Relaxed point defects in Ba3Sb2O8 (R-3m)

Each is one defect in a periodic cell, named by the atoms that it adds and removes. Nearby atoms may have rearranged, and its site needn't be the most stable one. Unless it was free, the lattice is the bulk crystal's, which may come from another functional.

One O vacancy (Ba15O39Sb10), relaxed in r2SCAN:
64
Lattice="-6.0698 -3.5044 7.1504 -9.1047 5.2566 0 -24.2793 3.5044 -7.1504" pbc="T T T"
O -27.509 5.682 -6.861
Sb -30.349 7.015 -5.582
O -25.845 2.694 -5.001
O -19.753 2.739 -4.994
O -30.271 5.227 -5.001
O -24.427 5.229 -5.048
O -22.797 2.554 -4.855
Ba -27.283 5.221 -4.34
Ba -21.171 5.258 -4.347
Ba -30.334 3.518 -2.877
Ba -24.286 3.541 -2.833
Ba -18.215 3.481 -2.777
O -22.784 6.102 -2.341
O -28.785 6.203 -2.277
O -19.758 6.084 -2.162
O -16.746 6.066 -2.229
O -21.217 3.537 -2.144
O -15.107 3.496 -2.125
O -27.461 3.563 -2.148
O -31.846 6.073 -2.135
O -25.787 6.054 -2.129
O -25.725 1.049 -2.027
Sb -9.13 1.746 -1.552
Sb -15.153 1.714 -1.537
Sb -27.389 1.782 -1.548
Sb -21.22 1.753 -1.549
O -11.967 3.205 -0.326
O -23.933 3.598 -0.317
O -30.582 3.664 -0.325
O -17.698 3.192 -0.23
Ba -12.349 0.105 -0.108
Ba -18.291 0.232 0.037
Ba -33.315 5.125 0.01
Ba -39.311 5.227 0.003
Ba -15.404 5.188 0.034
O -14.789 1.549 0.302
O -27.74 1.713 0.292
O -20.989 1.676 0.312
O -8.948 1.657 0.312
Sb -12.102 3.384 1.535
Sb -30.359 3.511 1.531
Sb -24.158 3.541 1.542
Sb -18.38 3.608 1.539
O -19.662 -0.936 2.126
O -16.567 -0.741 2.102
O -24.377 1.752 2.092
O -13.705 4.219 2.063
O -13.415 -1.058 2.222
O -11.846 1.64 2.223
O -7.629 -0.909 2.268
O -22.704 -0.794 2.289
O -18.23 1.82 2.295
Ba -15.437 1.893 2.796
Ba -21.263 1.663 2.882
Ba -9.062 1.837 2.876
Ba -18.252 0.014 4.3
Ba -12.284 0.08 4.348
O -9.388 0.014 4.792
O -13.633 2.561 4.817
O -15.185 0.01 4.95
O -19.775 2.537 5.046
O -16.694 2.713 5.147
Sb -9.202 -1.684 5.598
O -12.363 0.147 6.864
